Relaxed surfaces of Ir2GeSb (P21/m)

Miller indices refer to the conventional cell with roughly a = 5.6 Å, b = 3.8 Å, c = 6.7 Å, beta = 90.3°. A slab's termination, or an adsorbate's site, needn't be the most stable one. Unless it was free, the lattice is the bulk crystal's, which may come from another functional.

A (001) slab (4 Ge, 8 Ir and 4 Sb atoms), relaxed in RPBE with the first 6 atoms held:
16
Lattice="3.897 0 0 0 5.6903 0 0 0 26.1408" pbc="T T F"
Ir 2.923 2.843 11.054
Ir 2.923 0.037 11.595
Sb 0.974 3.997 12.464
Sb 2.923 1.693 13.676
Ir 0.974 5.653 14.546
Ir 0.974 2.848 15.086
Sb 2.923 1.746 7.117
Ir 0.974 0.026 8.247
Ir 0.974 2.868 8.606
Ge 2.923 4.476 9.121
Ge 0.974 1.144 10.407
Ge 2.923 4.546 15.734
Ge 0.974 1.214 17.019
Ir 2.923 2.822 17.535
Ir 2.923 5.665 17.893
Sb 0.974 3.944 19.024

A (001) slab (4 Ge, 8 Ir and 4 Sb atoms), relaxed in RPBE with the first 8 atoms held:
16
Lattice="3.897 0 0 0 5.6903 0 0 0 26.1408" pbc="T T F"
Sb 2.923 1.746 5.867
Ir 0.974 0.026 6.997
Ir 0.974 2.868 7.356
Ge 2.923 4.476 7.871
Ge 0.974 1.144 9.157
Ir 2.923 2.843 9.804
Ir 2.923 0.037 10.345
Sb 0.974 3.997 11.214
Sb 2.923 1.554 12.45
Ir 0.974 5.612 13.431
Ir 0.974 2.788 13.761
Ge 2.923 4.408 14.491
Ge 0.974 1.202 15.827
Ir 2.923 2.76 16.33
Ir 2.923 5.577 16.621
Sb 0.974 3.941 17.813

A (001) slab with H added as an adsorbate (8 Ge, 1 H, 16 Ir and 8 Sb atoms), relaxed in RPBE with the first 16 atoms held:
33
Lattice="3.897 5.6903 0 -3.897 5.6903 0 0 0 26.1408" pbc="T T F"
Sb -0.974 1.746 5.867
Sb -0.974 7.436 5.867
Ir -2.923 5.716 6.997
Ir 0.974 5.716 6.997
Ir 0.974 2.868 7.356
Ir 0.974 8.559 7.356
Ge -0.974 4.476 7.871
Ge 2.923 4.476 7.871
Ge -2.923 6.835 9.157
Ge 0.974 6.835 9.157
Ir -0.974 2.843 9.804
Ir -0.974 8.533 9.804
Ir -0.974 5.728 10.345
Ir 2.923 5.728 10.345
Sb 0.974 3.997 11.214
Sb 0.974 9.687 11.214
Sb -0.974 1.564 12.449
Sb -0.974 7.267 12.451
Ir -2.917 5.603 13.417
Ir 0.969 5.602 13.417
Ir 0.966 2.792 13.785
Ir 0.983 8.482 13.785
Ge -0.974 4.432 14.533
Ge 2.923 4.458 14.52
Ge -2.887 6.855 15.748
Ge 0.939 6.859 15.748
Ir -0.976 8.499 16.342
Ir -0.973 2.734 16.423
Ir -0.972 5.578 16.677
Ir 2.921 5.632 16.741
H -0.973 1.495 17.686
Sb 1.003 3.952 17.855
Sb 0.946 9.644 17.852

A (001) slab with S added as an adsorbate (8 Ge, 16 Ir, 1 S and 8 Sb atoms), relaxed in RPBE with the first 16 atoms held:
33
Lattice="3.897 5.6903 0 -3.897 5.6903 0 0 0 26.1408" pbc="T T F"
Sb -0.974 1.746 5.867
Sb -0.974 7.436 5.867
Ir -2.923 5.716 6.997
Ir 0.974 5.716 6.997
Ir 0.974 2.868 7.356
Ir 0.974 8.559 7.356
Ge -0.974 4.476 7.871
Ge 2.923 4.476 7.871
Ge -2.923 6.835 9.157
Ge 0.974 6.835 9.157
Ir -0.974 2.843 9.804
Ir -0.974 8.533 9.804
Ir -0.974 5.728 10.345
Ir 2.923 5.728 10.345
Sb 0.974 3.997 11.214
Sb 0.974 9.687 11.214
Sb -0.978 1.597 12.43
Sb -0.983 7.308 12.45
Ir -2.935 5.61 13.383
Ir 0.977 5.613 13.375
Ir 0.947 2.803 13.789
Ir 0.989 8.496 13.779
Ge -0.976 4.508 14.519
Ge 2.914 4.515 14.581
Ge -2.906 6.794 15.712
Ge 0.929 6.815 15.697
Ir -0.965 2.729 16.238
Ir -0.991 8.484 16.342
Ir -0.978 5.588 16.712
Ir 2.883 5.675 16.888
Sb 0.94 9.571 17.845
Sb 1 3.885 17.876
S -1.04 1.689 18.423

A (001) slab with S added as an adsorbate (8 Ge, 16 Ir, 1 S and 8 Sb atoms), relaxed in RPBE with the first 16 atoms held:
33
Lattice="3.897 5.6903 0 -3.897 5.6903 0 0 0 26.1408" pbc="T T F"
Sb -0.974 1.746 5.867
Sb -0.974 7.436 5.867
Ir -2.923 5.716 6.997
Ir 0.974 5.716 6.997
Ir 0.974 2.868 7.356
Ir 0.974 8.559 7.356
Ge -0.974 4.476 7.871
Ge 2.923 4.476 7.871
Ge -2.923 6.835 9.157
Ge 0.974 6.835 9.157
Ir -0.974 2.843 9.804
Ir -0.974 8.533 9.804
Ir -0.974 5.728 10.345
Ir 2.923 5.728 10.345
Sb 0.974 3.997 11.214
Sb 0.974 9.687 11.214
Sb -0.976 1.613 12.445
Sb -0.973 7.303 12.445
Ir 0.974 5.621 13.329
Ir -2.923 5.605 13.424
Ir 0.974 2.84 13.776
Ir 0.974 8.477 13.854
Ge -0.977 4.509 14.57
Ge 2.925 4.509 14.57
Ge 0.974 6.636 15.662
Ge -2.923 6.958 15.713
Ir -1.002 2.746 16.344
Ir -0.946 8.436 16.344
Ir -1.071 5.609 16.798
Ir 3.019 5.609 16.798
Sb 0.974 3.924 17.729
S -2.923 5.149 18.206
Sb 0.974 8.294 18.204
